Relaxed crystal structures

GdMo2SiC (Cmcm), relaxed in r2SCAN:
{"group": "Cmcm", "cell": {"a": 3.752, "b": 11.319, "c": 7.682}, "sites": [["Gd", "4c", 0, 0.4653, 0.25], ["Mo", "8f", 0, 0.171, 0.0592], ["Si", "4c", 0, 0.7447, 0.25], ["C", "4a", 0, 0, 0]]}

GdMoC2 (Pnma), relaxed in r2SCAN:
{"group": "Pnma", "cell": {"a": 5.726, "b": 3.44, "c": 10.777}, "sites": [["Gd", "4c", 0.0864, 0.25, 0.1385], ["Mo", "4c", 0.4051, 0.25, 0.8906], ["C", "4c", 0.1568, 0.25, 0.7517], ["C", "4c", 0.7158, 0.25, 0.0206]]}

GdCo2B2C (I4/mmm), relaxed in r2SCAN:
{"group": "I4/mmm", "cell": {"a": 3.54, "c": 10.298}, "sites": [["Gd", "2a", 0, 0, 0], ["Co", "4d", 0, 0.5, 0.25], ["B", "4e", 0, 0, 0.3533], ["C", "2b", 0, 0, 0.5]]}

GdNb4C5 (R-3m), relaxed in r2SCAN:
{"group": "R-3m", "cell": {"a": 3.222, "c": 40.297}, "sites": [["Gd", "3a", 0, 0, 0], ["Nb", "6c", 0, 0, 0.4042], ["Nb", "6c", 0, 0, 0.1983], ["C", "6c", 0, 0, 0.2924], ["C", "6c", 0, 0, 0.1032], ["C", "3b", 0, 0, 0.5]]}

GdTaNb3C5 (R3m), relaxed in r2SCAN:
{"group": "R3m", "cell": {"a": 3.219, "c": 40.29}, "sites": [["Gd", "3a", 0, 0, 0], ["Ta", "3a", 0, 0, 0.4043], ["Nb", "3a", 0, 0, 0.596], ["Nb", "3a", 0, 0, 0.1984], ["Nb", "3a", 0, 0, 0.8021], ["C", "3a", 0, 0, 0.2928], ["C", "3a", 0, 0, 0.7083], ["C", "3a", 0, 0, 0.103], ["C", "3a", 0, 0, 0.897], ["C", "3a", 0, 0, 0.5002]]}

GdMo4C4 (I4/m), relaxed in r2SCAN:
{"group": "I4/m", "cell": {"a": 8.399, "c": 3.251}, "sites": [["Gd", "2a", 0, 0, 0], ["Mo", "8h", 0.1809, 0.37, 0], ["C", "8h", 0.4011, 0.2668, 0]]}

GdNb3WC5 (R3m), relaxed in r2SCAN:
{"group": "R3m", "cell": {"a": 3.204, "c": 39.954}, "sites": [["Gd", "3a", 0, 0, 0], ["W", "3a", 0, 0, 0.4039], ["Nb", "3a", 0, 0, 0.5949], ["Nb", "3a", 0, 0, 0.1976], ["Nb", "3a", 0, 0, 0.7991], ["C", "3a", 0, 0, 0.2924], ["C", "3a", 0, 0, 0.7081], ["C", "3a", 0, 0, 0.1007], ["C", "3a", 0, 0, 0.8958], ["C", "3a", 0, 0, 0.4983]]}

GdTa2V2C5 (R-3m), relaxed in r2SCAN:
{"group": "R-3m", "cell": {"a": 3.146, "c": 38.935}, "sites": [["Gd", "3a", 0, 0, 0], ["Ta", "6c", 0, 0, 0.4077], ["V", "6c", 0, 0, 0.1953], ["C", "6c", 0, 0, 0.2903], ["C", "6c", 0, 0, 0.1072], ["C", "3b", 0, 0, 0.5]]}
